Relaxed structures from a DFT study of H2S adsorbed on bare wurtzite ZnO(10-10)

They can include metastable forms and reference structures, such as a clean host or a free molecule. Learned potentials proposed many of the starting structures, and made any amorphous part.

A slab (H2O64SZn64), relaxed in r2SCAN+rVV10 with the first 64 atoms held:
131
Lattice="12.9027 0 0 0 10.3924 0 0 0 26" pbc="T T F"
O 1.611 1.972 5
O 4.837 1.972 5
O 8.062 1.972 5
O 11.288 1.972 5
O 1.611 7.168 5
O 4.837 7.168 5
O 8.062 7.168 5
O 11.288 7.168 5
Zn 1.607 0.163 5.344
Zn 4.833 0.163 5.344
Zn 8.059 0.163 5.344
Zn 11.284 0.163 5.344
Zn 1.607 5.359 5.344
Zn 4.833 5.359 5.344
Zn 8.059 5.359 5.344
Zn 11.284 5.359 5.344
Zn 3.224 2.578 5.815
Zn 6.45 2.578 5.815
Zn 9.675 2.578 5.815
Zn 12.901 2.578 5.815
Zn 3.224 7.774 5.815
Zn 6.45 7.774 5.815
Zn 9.675 7.774 5.815
Zn 12.901 7.774 5.815
O 3.22 4.541 5.964
O 6.446 4.541 5.964
O 9.671 4.541 5.964
O 12.897 4.541 5.964
O 3.22 9.737 5.964
O 6.446 9.737 5.964
O 9.671 9.737 5.964
O 12.897 9.737 5.964
O 0.003 1.941 7.765
O 3.228 1.941 7.765
O 6.454 1.941 7.765
O 9.68 1.941 7.765
O 0.003 7.137 7.765
O 3.228 7.137 7.765
O 6.454 7.137 7.765
O 9.68 7.137 7.765
Zn -0.001 5.179 7.878
Zn 3.225 5.179 7.878
Zn 6.45 5.179 7.878
Zn 9.676 5.179 7.878
Zn -0.001 10.376 7.878
Zn 3.225 10.376 7.878
Zn 6.45 10.376 7.878
Zn 9.676 10.376 7.878
Zn 1.616 2.556 8.675
Zn 4.841 2.556 8.675
Zn 8.067 2.556 8.675
Zn 11.293 2.556 8.675
Zn 1.616 7.752 8.675
Zn 4.841 7.752 8.675
Zn 8.067 7.752 8.675
Zn 11.293 7.752 8.675
O 1.612 4.53 8.758
O 4.838 4.53 8.758
O 8.064 4.53 8.758
O 11.289 4.53 8.758
O 1.612 9.726 8.758
O 4.838 9.726 8.758
O 8.064 9.726 8.758
O 11.289 9.726 8.758
O 1.623 1.936 10.558
O 4.839 1.933 10.56
O 8.056 1.934 10.557
O 11.291 1.941 10.564
Zn 1.611 5.169 10.634
Zn 4.838 5.156 10.647
Zn 8.066 5.169 10.634
Zn 11.291 5.17 10.623
O 1.59 7.137 10.57
O 4.841 7.129 10.565
O 8.092 7.137 10.571
O 11.29 7.129 10.551
Zn 1.627 10.348 10.635
Zn 4.839 10.347 10.641
Zn 8.052 10.346 10.636
Zn 11.29 10.351 10.635
Zn 0.011 2.565 11.434
Zn 3.231 2.587 11.442
Zn 6.448 2.587 11.441
Zn 9.668 2.563 11.434
Zn 3.216 7.769 11.443
Zn 6.466 7.768 11.445
Zn 9.716 7.793 11.497
Zn 12.866 7.795 11.49
O 6.447 9.728 11.549
O 0.009 9.754 11.523
O 9.671 9.752 11.525
O 3.217 4.545 11.56
O 6.459 4.545 11.559
O 9.69 4.527 11.55
O 12.891 4.528 11.554
O 3.231 9.729 11.55
O 0.028 1.922 13.353
O 3.23 1.94 13.352
O 6.447 1.938 13.351
O 9.653 1.919 13.352
Zn 0.067 5.247 13.413
Zn 9.609 5.243 13.408
O 3.219 7.137 13.362
O 6.462 7.136 13.364
O 9.721 7.169 13.378
O 12.863 7.172 13.369
Zn 3.221 5.177 13.515
Zn 6.455 5.176 13.515
Zn -0.001 10.305 13.476
Zn 9.683 10.301 13.478
Zn 3.229 10.363 13.496
Zn 6.45 10.361 13.495
Zn 11.29 2.574 13.97
Zn 8.05 2.747 13.981
Zn 1.629 2.754 13.982
Zn 4.84 2.755 13.978
Zn 8.092 7.947 13.987
Zn 1.589 7.951 13.975
Zn 4.841 7.952 13.971
O 11.29 4.474 14.268
O 1.588 4.565 14.327
O 4.838 4.565 14.321
O 8.088 4.559 14.317
O 11.293 9.737 14.263
O 1.622 9.764 14.315
O 4.839 9.762 14.315
O 8.057 9.764 14.312
Zn 11.295 7.861 14.522
H 11.286 4.939 15.162
S 11.238 6.598 16.409
H 12.565 6.622 16.623

A slab (H2O64SZn64), relaxed in r2SCAN+rVV10 with the first 64 atoms held:
131
Lattice="12.9027 0 0 0 10.3924 0 0 0 26" pbc="T T F"
O 1.611 1.972 5
O 4.837 1.972 5
O 8.062 1.972 5
O 11.288 1.972 5
O 1.611 7.168 5
O 4.837 7.168 5
O 8.062 7.168 5
O 11.288 7.168 5
Zn 1.607 0.163 5.344
Zn 4.833 0.163 5.344
Zn 8.059 0.163 5.344
Zn 11.284 0.163 5.344
Zn 1.607 5.359 5.344
Zn 4.833 5.359 5.344
Zn 8.059 5.359 5.344
Zn 11.284 5.359 5.344
Zn 3.224 2.578 5.815
Zn 6.45 2.578 5.815
Zn 9.675 2.578 5.815
Zn 12.901 2.578 5.815
Zn 3.224 7.774 5.815
Zn 6.45 7.774 5.815
Zn 9.675 7.774 5.815
Zn 12.901 7.774 5.815
O 3.22 4.541 5.964
O 6.446 4.541 5.964
O 9.671 4.541 5.964
O 12.897 4.541 5.964
O 3.22 9.737 5.964
O 6.446 9.737 5.964
O 9.671 9.737 5.964
O 12.897 9.737 5.964
O 0.003 1.941 7.765
O 3.228 1.941 7.765
O 6.454 1.941 7.765
O 9.68 1.941 7.765
O 0.003 7.137 7.765
O 3.228 7.137 7.765
O 6.454 7.137 7.765
O 9.68 7.137 7.765
Zn -0.001 5.179 7.878
Zn 3.225 5.179 7.878
Zn 6.45 5.179 7.878
Zn 9.676 5.179 7.878
Zn -0.001 10.376 7.878
Zn 3.225 10.376 7.878
Zn 6.45 10.376 7.878
Zn 9.676 10.376 7.878
Zn 1.616 2.556 8.675
Zn 4.841 2.556 8.675
Zn 8.067 2.556 8.675
Zn 11.293 2.556 8.675
Zn 1.616 7.752 8.675
Zn 4.841 7.752 8.675
Zn 8.067 7.752 8.675
Zn 11.293 7.752 8.675
O 1.612 4.53 8.758
O 4.838 4.53 8.758
O 8.064 4.53 8.758
O 11.289 4.53 8.758
O 1.612 9.726 8.758
O 4.838 9.726 8.758
O 8.064 9.726 8.758
O 11.289 9.726 8.758
O 1.615 1.933 10.551
O 4.814 1.941 10.571
O 8.065 1.933 10.565
O 11.316 1.941 10.57
Zn 1.613 5.155 10.635
Zn 4.852 5.15 10.636
Zn 8.065 5.151 10.642
Zn 11.277 5.152 10.635
O 1.614 7.137 10.564
O 4.849 7.131 10.558
O 8.066 7.129 10.56
O 11.282 7.132 10.558
Zn 1.612 10.366 10.623
Zn 4.838 10.365 10.634
Zn 8.065 10.352 10.647
Zn 11.292 10.365 10.634
Zn 6.439 2.571 11.446
Zn 9.69 2.573 11.444
Zn 3.237 7.759 11.434
Zn 6.457 7.783 11.441
Zn 9.674 7.783 11.442
Zn 12.894 7.761 11.435
Zn 0.04 2.599 11.492
Zn 3.19 2.597 11.497
O 6.457 4.532 11.55
O 3.233 4.556 11.525
O 12.895 4.557 11.524
O 9.673 4.533 11.55
O 0.012 9.724 11.555
O 3.213 9.723 11.55
O 6.444 9.741 11.559
O 9.686 9.741 11.56
Zn 3.295 0.047 13.407
Zn 12.836 0.051 13.414
O 6.443 1.94 13.364
O 9.686 1.941 13.362
O 0.044 1.976 13.371
O 3.184 1.972 13.377
O 3.252 7.116 13.352
O 6.458 7.134 13.351
O 9.675 7.136 13.352
O 12.877 7.118 13.354
Zn 0.002 5.108 13.476
Zn 3.222 5.106 13.478
Zn 6.454 5.164 13.496
Zn 9.675 5.166 13.496
Zn 6.448 10.373 13.516
Zn 9.683 10.373 13.515
Zn 4.813 2.751 13.987
Zn 8.064 2.756 13.971
Zn 11.317 2.754 13.975
Zn 1.614 7.771 13.971
Zn 4.855 7.944 13.982
Zn 11.276 7.95 13.982
Zn 8.065 7.951 13.977
O 1.611 4.541 14.263
O 4.847 4.568 14.312
O 8.065 4.566 14.315
O 11.282 4.568 14.316
O 1.614 9.671 14.27
O 4.815 9.755 14.318
O 8.066 9.761 14.321
O 11.315 9.761 14.327
Zn 1.612 2.666 14.523
H 1.62 10.137 15.163
S 1.687 1.405 16.41
H 0.366 1.451 16.655

A slab (H2O64SZn64), relaxed in r2SCAN+rVV10 with the first 64 atoms held:
131
Lattice="12.9027 0 0 0 10.3924 0 0 0 26" pbc="T T F"
O 1.611 1.972 5
O 4.837 1.972 5
O 8.062 1.972 5
O 11.288 1.972 5
O 1.611 7.168 5
O 4.837 7.168 5
O 8.062 7.168 5
O 11.288 7.168 5
Zn 1.607 0.163 5.344
Zn 4.833 0.163 5.344
Zn 8.059 0.163 5.344
Zn 11.284 0.163 5.344
Zn 1.607 5.359 5.344
Zn 4.833 5.359 5.344
Zn 8.059 5.359 5.344
Zn 11.284 5.359 5.344
Zn 3.224 2.578 5.815
Zn 6.45 2.578 5.815
Zn 9.675 2.578 5.815
Zn 12.901 2.578 5.815
Zn 3.224 7.774 5.815
Zn 6.45 7.774 5.815
Zn 9.675 7.774 5.815
Zn 12.901 7.774 5.815
O 3.22 4.541 5.964
O 6.446 4.541 5.964
O 9.671 4.541 5.964
O 12.897 4.541 5.964
O 3.22 9.737 5.964
O 6.446 9.737 5.964
O 9.671 9.737 5.964
O 12.897 9.737 5.964
O 0.003 1.941 7.765
O 3.228 1.941 7.765
O 6.454 1.941 7.765
O 9.68 1.941 7.765
O 0.003 7.137 7.765
O 3.228 7.137 7.765
O 6.454 7.137 7.765
O 9.68 7.137 7.765
Zn -0.001 5.179 7.878
Zn 3.225 5.179 7.878
Zn 6.45 5.179 7.878
Zn 9.676 5.179 7.878
Zn -0.001 10.376 7.878
Zn 3.225 10.376 7.878
Zn 6.45 10.376 7.878
Zn 9.676 10.376 7.878
Zn 1.616 2.556 8.675
Zn 4.841 2.556 8.675
Zn 8.067 2.556 8.675
Zn 11.293 2.556 8.675
Zn 1.616 7.752 8.675
Zn 4.841 7.752 8.675
Zn 8.067 7.752 8.675
Zn 11.293 7.752 8.675
O 1.612 4.53 8.758
O 4.838 4.53 8.758
O 8.064 4.53 8.758
O 11.289 4.53 8.758
O 1.612 9.726 8.758
O 4.838 9.726 8.758
O 8.064 9.726 8.758
O 11.289 9.726 8.758
O 1.614 1.94 10.564
O 4.849 1.936 10.558
O 8.065 1.933 10.56
O 11.282 1.934 10.558
Zn 1.614 5.17 10.623
Zn 4.837 5.169 10.634
Zn 8.064 5.156 10.647
Zn 11.291 5.169 10.634
O 1.613 7.129 10.551
O 4.816 7.137 10.569
O 8.066 7.129 10.565
O 11.318 7.137 10.571
Zn 4.853 10.348 10.635
Zn 8.065 10.347 10.641
Zn 11.278 10.346 10.636
Zn 1.613 10.351 10.635
Zn 3.237 2.564 11.435
Zn 6.457 2.587 11.442
Zn 9.674 2.586 11.441
Zn 12.894 2.563 11.434
Zn 6.441 7.769 11.443
Zn 9.692 7.768 11.445
Zn 0.039 7.793 11.497
Zn 3.189 7.795 11.49
O 9.673 9.728 11.549
O 3.234 9.754 11.524
O 12.896 9.751 11.525
O 0.013 4.526 11.55
O 3.214 4.528 11.554
O 6.443 4.545 11.56
O 9.685 4.545 11.559
O 6.457 9.729 11.55
O 3.253 1.922 13.354
O 6.456 1.94 13.352
O 9.672 1.938 13.351
O 12.879 1.919 13.352
Zn 3.293 5.246 13.413
Zn 12.834 5.242 13.408
O 6.445 7.137 13.362
O 9.688 7.136 13.364
O 0.044 7.168 13.378
O 3.186 7.171 13.368
Zn 6.447 5.177 13.515
Zn 9.681 5.176 13.515
Zn 0.006 10.301 13.479
Zn 3.224 10.305 13.477
Zn 6.454 10.363 13.496
Zn 9.676 10.36 13.495
Zn 1.613 2.575 13.972
Zn 11.276 2.747 13.982
Zn 4.854 2.754 13.983
Zn 8.065 2.755 13.978
Zn 11.318 7.947 13.986
Zn 4.815 7.951 13.974
Zn 8.067 7.952 13.971
O 1.612 4.475 14.269
O 4.814 4.565 14.327
O 8.063 4.565 14.321
O 11.313 4.558 14.317
O 1.616 9.736 14.263
O 4.847 9.764 14.315
O 8.065 9.762 14.315
O 11.283 9.763 14.312
Zn 1.619 7.859 14.52
H 1.608 4.943 15.162
S 1.568 6.598 16.409
H 2.896 6.627 16.618

A slab (H2O64SZn64), relaxed in r2SCAN+rVV10 with the first 64 atoms held:
131
Lattice="12.9027 0 0 0 10.3924 0 0 0 26" pbc="T T F"
O 1.611 1.972 5
O 4.837 1.972 5
O 8.062 1.972 5
O 11.288 1.972 5
O 1.611 7.168 5
O 4.837 7.168 5
O 8.062 7.168 5
O 11.288 7.168 5
Zn 1.607 0.163 5.344
Zn 4.833 0.163 5.344
Zn 8.059 0.163 5.344
Zn 11.284 0.163 5.344
Zn 1.607 5.359 5.344
Zn 4.833 5.359 5.344
Zn 8.059 5.359 5.344
Zn 11.284 5.359 5.344
Zn 3.224 2.578 5.815
Zn 6.45 2.578 5.815
Zn 9.675 2.578 5.815
Zn 12.901 2.578 5.815
Zn 3.224 7.774 5.815
Zn 6.45 7.774 5.815
Zn 9.675 7.774 5.815
Zn 12.901 7.774 5.815
O 3.22 4.541 5.964
O 6.446 4.541 5.964
O 9.671 4.541 5.964
O 12.897 4.541 5.964
O 3.22 9.737 5.964
O 6.446 9.737 5.964
O 9.671 9.737 5.964
O 12.897 9.737 5.964
O 0.003 1.941 7.765
O 3.228 1.941 7.765
O 6.454 1.941 7.765
O 9.68 1.941 7.765
O 0.003 7.137 7.765
O 3.228 7.137 7.765
O 6.454 7.137 7.765
O 9.68 7.137 7.765
Zn -0.001 5.179 7.878
Zn 3.225 5.179 7.878
Zn 6.45 5.179 7.878
Zn 9.676 5.179 7.878
Zn -0.001 10.376 7.878
Zn 3.225 10.376 7.878
Zn 6.45 10.376 7.878
Zn 9.676 10.376 7.878
Zn 1.616 2.556 8.675
Zn 4.841 2.556 8.675
Zn 8.067 2.556 8.675
Zn 11.293 2.556 8.675
Zn 1.616 7.752 8.675
Zn 4.841 7.752 8.675
Zn 8.067 7.752 8.675
Zn 11.293 7.752 8.675
O 1.612 4.53 8.758
O 4.838 4.53 8.758
O 8.064 4.53 8.758
O 11.289 4.53 8.758
O 1.612 9.726 8.758
O 4.838 9.726 8.758
O 8.064 9.726 8.758
O 11.289 9.726 8.758
O 1.639 1.941 10.57
O 4.841 1.933 10.551
O 8.04 1.941 10.57
O 11.291 1.933 10.565
Zn 1.6 5.152 10.635
Zn 4.84 5.155 10.635
Zn 8.078 5.15 10.636
Zn 11.291 5.151 10.641
O 1.606 7.132 10.558
O 4.84 7.137 10.564
O 8.075 7.131 10.558
O 11.292 7.13 10.56
Zn 1.616 10.365 10.634
Zn 4.838 10.366 10.623
Zn 8.064 10.365 10.634
Zn 11.291 10.352 10.647
Zn 0.013 2.573 11.443
Zn 9.665 2.572 11.445
Zn 3.217 7.761 11.435
Zn 6.463 7.76 11.434
Zn 9.683 7.783 11.441
Zn 12.9 7.783 11.442
Zn 3.265 2.599 11.492
Zn 6.416 2.597 11.496
O 9.683 4.532 11.549
O 3.218 4.558 11.524
O 6.459 4.556 11.524
O 6.44 9.723 11.55
O 12.899 4.533 11.55
O 0.01 9.742 11.56
O 3.238 9.725 11.554
O 9.671 9.741 11.559
Zn 6.522 0.047 13.407
Zn 3.16 0.051 13.413
O 0.01 1.941 13.362
O 9.669 1.94 13.364
O 3.27 1.976 13.37
O 6.411 1.972 13.376
O 3.201 7.119 13.354
O 6.478 7.115 13.352
O 9.685 7.134 13.351
O 12.901 7.137 13.352
Zn 3.229 5.109 13.476
Zn 6.448 5.106 13.478
Zn -0.001 5.167 13.496
Zn 9.681 5.164 13.495
Zn 0.007 10.374 13.515
Zn 9.675 10.373 13.515
Zn 1.64 2.755 13.975
Zn 8.04 2.751 13.987
Zn 11.291 2.756 13.971
Zn 4.841 7.771 13.971
Zn 8.081 7.943 13.981
Zn 1.6 7.95 13.982
Zn 11.291 7.951 13.978
O 4.837 4.541 14.263
O 1.606 4.568 14.315
O 8.073 4.568 14.312
O 11.292 4.566 14.315
O 4.84 9.671 14.269
O 1.639 9.761 14.327
O 8.042 9.755 14.317
O 11.293 9.761 14.321
Zn 4.839 2.665 14.522
H 4.846 10.137 15.163
S 4.918 1.404 16.408
H 3.597 1.448 16.653

A slab (H2O64SZn64), relaxed in r2SCAN+rVV10 with the first 64 atoms held:
131
Lattice="12.9027 0 0 0 10.3924 0 0 0 26" pbc="T T F"
O 1.611 1.972 5
O 4.837 1.972 5
O 8.062 1.972 5
O 11.288 1.972 5
O 1.611 7.168 5
O 4.837 7.168 5
O 8.062 7.168 5
O 11.288 7.168 5
Zn 1.607 0.163 5.344
Zn 4.833 0.163 5.344
Zn 8.059 0.163 5.344
Zn 11.284 0.163 5.344
Zn 1.607 5.359 5.344
Zn 4.833 5.359 5.344
Zn 8.059 5.359 5.344
Zn 11.284 5.359 5.344
Zn 3.224 2.578 5.815
Zn 6.45 2.578 5.815
Zn 9.675 2.578 5.815
Zn 12.901 2.578 5.815
Zn 3.224 7.774 5.815
Zn 6.45 7.774 5.815
Zn 9.675 7.774 5.815
Zn 12.901 7.774 5.815
O 3.22 4.541 5.964
O 6.446 4.541 5.964
O 9.671 4.541 5.964
O 12.897 4.541 5.964
O 3.22 9.737 5.964
O 6.446 9.737 5.964
O 9.671 9.737 5.964
O 12.897 9.737 5.964
O 0.003 1.941 7.765
O 3.228 1.941 7.765
O 6.454 1.941 7.765
O 9.68 1.941 7.765
O 0.003 7.137 7.765
O 3.228 7.137 7.765
O 6.454 7.137 7.765
O 9.68 7.137 7.765
Zn -0.001 5.179 7.878
Zn 3.225 5.179 7.878
Zn 6.45 5.179 7.878
Zn 9.676 5.179 7.878
Zn -0.001 10.376 7.878
Zn 3.225 10.376 7.878
Zn 6.45 10.376 7.878
Zn 9.676 10.376 7.878
Zn 1.616 2.556 8.675
Zn 4.841 2.556 8.675
Zn 8.067 2.556 8.675
Zn 11.293 2.556 8.675
Zn 1.616 7.752 8.675
Zn 4.841 7.752 8.675
Zn 8.067 7.752 8.675
Zn 11.293 7.752 8.675
O 1.612 4.53 8.758
O 4.838 4.53 8.758
O 8.064 4.53 8.758
O 11.289 4.53 8.758
O 1.612 9.726 8.758
O 4.838 9.726 8.758
O 8.064 9.726 8.758
O 11.289 9.726 8.758
O 1.597 1.933 10.538
O 4.859 1.929 10.537
O 8.037 1.953 10.592
O 11.313 1.961 10.594
Zn 4.873 5.149 10.628
Zn 11.281 5.148 10.634
Zn 1.594 5.176 10.608
O 1.596 7.141 10.561
O 4.853 7.122 10.558
O 8.067 7.119 10.56
O 11.296 7.126 10.565
Zn 1.62 10.36 10.635
Zn 4.849 10.355 10.638
Zn 8.054 10.368 10.643
Zn 11.285 10.377 10.635
Zn 8.06 5.137 10.654
Zn 3.232 2.59 11.397
Zn 3.233 7.756 11.422
Zn 9.674 7.779 11.438
Zn 12.895 7.81 11.438
Zn 0.048 2.56 11.521
Zn 6.402 2.558 11.548
Zn 9.669 2.582 11.454
O 0.009 4.534 11.548
O 3.211 4.561 11.488
Zn 6.461 7.779 11.451
O 3.23 9.703 11.513
O 9.677 9.741 11.543
O 6.453 4.523 11.567
O 9.686 4.544 11.568
O 6.454 9.738 11.567
O 12.9 9.763 11.557
O 3.231 1.963 13.201
O 3.2 7.086 13.342
Zn 3.269 0.029 13.416
O 9.675 1.958 13.381
Zn 3.329 5.116 13.36
Zn 12.829 5.185 13.401
O 0.024 7.142 13.365
O 6.45 7.095 13.351
O 9.69 7.138 13.357
Zn 0.002 0.031 13.493
O 0.088 2.016 13.466
O 6.356 1.966 13.474
Zn 6.43 5.111 13.53
Zn 9.675 5.167 13.521
Zn 6.43 10.389 13.528
Zn 9.666 10.378 13.49
Zn 4.829 7.913 13.946
Zn 1.64 8.028 13.911
Zn 8.02 2.73 14
Zn 11.302 2.745 14.002
Zn 8.051 7.942 13.955
Zn 11.297 7.98 13.954
O 1.609 4.519 14.293
O 4.816 4.528 14.331
O 8.072 4.55 14.329
O 11.309 4.57 14.344
O 4.814 9.717 14.291
O 1.642 9.824 14.27
O 8.059 9.754 14.3
O 11.298 9.79 14.296
Zn 1.754 2.437 14.399
Zn 4.701 2.62 14.397
H 1.643 4.827 15.206
S 3.188 2.126 16.228
H 3.233 3.406 16.639

A slab (H2O64SZn64), relaxed in r2SCAN+rVV10 with the first 64 atoms held:
131
Lattice="12.9027 0 0 0 10.3924 0 0 0 26" pbc="T T F"
O 1.611 1.972 5
O 4.837 1.972 5
O 8.062 1.972 5
O 11.288 1.972 5
O 1.611 7.168 5
O 4.837 7.168 5
O 8.062 7.168 5
O 11.288 7.168 5
Zn 1.607 0.163 5.344
Zn 4.833 0.163 5.344
Zn 8.059 0.163 5.344
Zn 11.284 0.163 5.344
Zn 1.607 5.359 5.344
Zn 4.833 5.359 5.344
Zn 8.059 5.359 5.344
Zn 11.284 5.359 5.344
Zn 3.224 2.578 5.815
Zn 6.45 2.578 5.815
Zn 9.675 2.578 5.815
Zn 12.901 2.578 5.815
Zn 3.224 7.774 5.815
Zn 6.45 7.774 5.815
Zn 9.675 7.774 5.815
Zn 12.901 7.774 5.815
O 3.22 4.541 5.964
O 6.446 4.541 5.964
O 9.671 4.541 5.964
O 12.897 4.541 5.964
O 3.22 9.737 5.964
O 6.446 9.737 5.964
O 9.671 9.737 5.964
O 12.897 9.737 5.964
O 0.003 1.941 7.765
O 3.228 1.941 7.765
O 6.454 1.941 7.765
O 9.68 1.941 7.765
O 0.003 7.137 7.765
O 3.228 7.137 7.765
O 6.454 7.137 7.765
O 9.68 7.137 7.765
Zn -0.001 5.179 7.878
Zn 3.225 5.179 7.878
Zn 6.45 5.179 7.878
Zn 9.676 5.179 7.878
Zn -0.001 10.376 7.878
Zn 3.225 10.376 7.878
Zn 6.45 10.376 7.878
Zn 9.676 10.376 7.878
Zn 1.616 2.556 8.675
Zn 4.841 2.556 8.675
Zn 8.067 2.556 8.675
Zn 11.293 2.556 8.675
Zn 1.616 7.752 8.675
Zn 4.841 7.752 8.675
Zn 8.067 7.752 8.675
Zn 11.293 7.752 8.675
O 1.612 4.53 8.758
O 4.838 4.53 8.758
O 8.064 4.53 8.758
O 11.289 4.53 8.758
O 1.612 9.726 8.758
O 4.838 9.726 8.758
O 8.064 9.726 8.758
O 11.289 9.726 8.758
O 1.639 1.941 10.569
O 4.841 1.933 10.551
O 8.039 1.941 10.571
O 11.29 1.933 10.565
Zn 1.599 5.152 10.635
Zn 4.839 5.155 10.635
Zn 8.078 5.15 10.636
Zn 11.29 5.151 10.641
O 1.605 7.132 10.558
O 4.84 7.137 10.564
O 8.075 7.131 10.558
O 11.292 7.13 10.56
Zn 1.615 10.365 10.634
Zn 4.838 10.366 10.623
Zn 8.064 10.365 10.634
Zn 11.291 10.352 10.647
Zn 0.013 2.573 11.443
Zn 9.665 2.572 11.445
Zn 3.217 7.761 11.435
Zn 6.463 7.76 11.434
Zn 9.683 7.783 11.441
Zn 12.9 7.783 11.442
Zn 3.265 2.599 11.49
Zn 6.415 2.597 11.497
O 9.682 4.532 11.549
O 3.218 4.558 11.523
O 6.459 4.555 11.525
O 12.899 4.533 11.55
O 0.009 9.742 11.56
O 3.238 9.724 11.554
O 6.44 9.723 11.55
O 9.67 9.741 11.559
Zn 6.522 0.047 13.408
Zn 3.16 0.051 13.413
O 0.009 1.941 13.362
O 9.668 1.94 13.364
O 3.268 1.976 13.368
O 6.409 1.972 13.378
O 3.2 7.118 13.353
O 6.478 7.115 13.352
O 9.684 7.134 13.351
O 12.9 7.137 13.352
Zn 3.229 5.109 13.476
Zn 6.447 5.105 13.478
Zn 9.68 5.164 13.495
Zn 12.901 5.167 13.496
Zn 0.007 10.374 13.515
Zn 9.675 10.373 13.515
Zn 1.639 2.755 13.975
Zn 8.039 2.751 13.986
Zn 11.29 2.756 13.971
Zn 4.84 7.771 13.97
Zn 1.599 7.95 13.983
Zn 8.08 7.943 13.981
Zn 11.291 7.951 13.978
O 4.837 4.54 14.263
O 1.606 4.568 14.315
O 8.073 4.568 14.312
O 11.291 4.566 14.315
O 4.84 9.671 14.268
O 1.639 9.761 14.327
O 8.042 9.755 14.317
O 11.292 9.761 14.321
Zn 4.835 2.664 14.521
H 4.843 10.137 15.162
S 4.89 1.402 16.409
H 3.562 1.428 16.621
